Relaxed surfaces of SrSnAs2 (R-3m)

Miller indices refer to the conventional cell with roughly a = 4.2 Å, c = 20.7 Å. A slab's termination, or an adsorbate's site, needn't be the most stable one. Unless it was free, the lattice is the bulk crystal's, which may come from another functional.

A (1 0 -1 10) slab (14 As, 7 Sn and 7 Sr atoms), relaxed in r2SCAN+rVV10 with the first 12 atoms held:
28
Lattice="4.1273 0 0 0 13.8668 0 0 0 29.3436" pbc="T T F"
As 2.064 9.792 12.044
As 0 2.586 12.5
Sn 2.064 0.791 13.186
Sr 0 7.725 13.186
As 0 12.863 13.872
As 2.064 5.658 14.329
Sn 0 3.862 15.015
Sr 2.064 10.796 15.015
As 2.064 2.067 15.701
As 0 8.729 16.157
Sr 0 0 16.844
Sn 2.064 6.933 16.844
Sn 0 5.168 7.838
As 2.064 3.483 8.429
Sr 0 1.516 9.398
Sn 2.064 8.41 9.633
As 0 6.691 10.265
As 2.064 13.35 10.656
Sr 2.064 4.649 11.266
Sn 0 11.695 11.531
As 0 5.193 17.565
As 2.064 11.883 18.079
Sn 0 10.062 18.413
Sr 2.064 3.279 18.666
As 2.064 8.35 19.345
Sr 0 6.364 20.484
As 0 2.944 21.178
As 2.064 4.251 21.753

A (10-11) slab (8 As, 4 Sn and 4 Sr atoms), relaxed in r2SCAN+rVV10 with the first 6 atoms held:
16
Lattice="4.1273 0 0 -2.0636 7.194 0 0 0 28.5747" pbc="T T F"
Sr 2.064 0.592 12.062
As 0 2.8 12.9
Sn 2.064 4.485 13.825
As 0 6.17 14.75
Sr 0 1.184 15.587
As 2.064 3.392 16.424
Sr 2.064 6.787 8.052
As 0 3 8.219
As 2.064 1.711 8.86
Sn 0 4.086 10.632
As 2.064 5.741 10.86
Sn 0 5.071 17.283
As 2.064 6.828 18.229
Sr 2.064 1.795 19.233
As 0 4.034 19.848
Sn 2.064 5.629 20.685

A (0001) slab (8 As, 4 Sn and 4 Sr atoms), relaxed in r2SCAN+rVV10:
16
Lattice="4.1273 0 0 0 7.1487 0 0 0 29.5892" pbc="T T F"
As 2.064 4.147 7.985
As 0 2.883 8.874
Sr 0 6.694 8.89
Sn 0 4.475 11.203
Sn 2.064 1.044 11.487
As 2.064 3.47 12.678
As 0 7.147 12.889
Sr 0 2.407 14.816
Sr 2.064 5.933 14.774
As 2.064 1.193 16.7
As 0 4.87 16.911
Sn 0 0.147 18.103
Sn 2.064 3.865 18.386
Sr 2.064 1.646 20.699
As 2.064 5.457 20.715
As 0 4.193 21.605

A (10-14) slab (10 As, 5 Sn and 5 Sr atoms), relaxed in r2SCAN+rVV10 with the first 8 atoms held:
20
Lattice="4.1273 0 0 0 8.5467 0 0 0 30.0872" pbc="T T F"
As 2.064 6.343 13.486
Sr 0 3.986 13.634
Sn 0 8.26 13.634
As 2.064 1.629 13.782
As 0 8.336 16.453
Sn 2.064 1.706 16.601
Sr 2.064 5.979 16.601
As 0 3.622 16.749
As 2.064 4.83 6.933
Sn 0 3.376 7.875
Sr 0 6.725 8.236
Sr 2.064 2.042 10.459
As 0 4.365 10.527
Sn 2.064 6.296 10.869
As 0 8.365 10.854
Sn 0 3.427 19.354
As 2.064 1.815 19.545
Sr 0 8.185 19.625
As 2.064 5.938 19.803
As 0 5.317 21.092
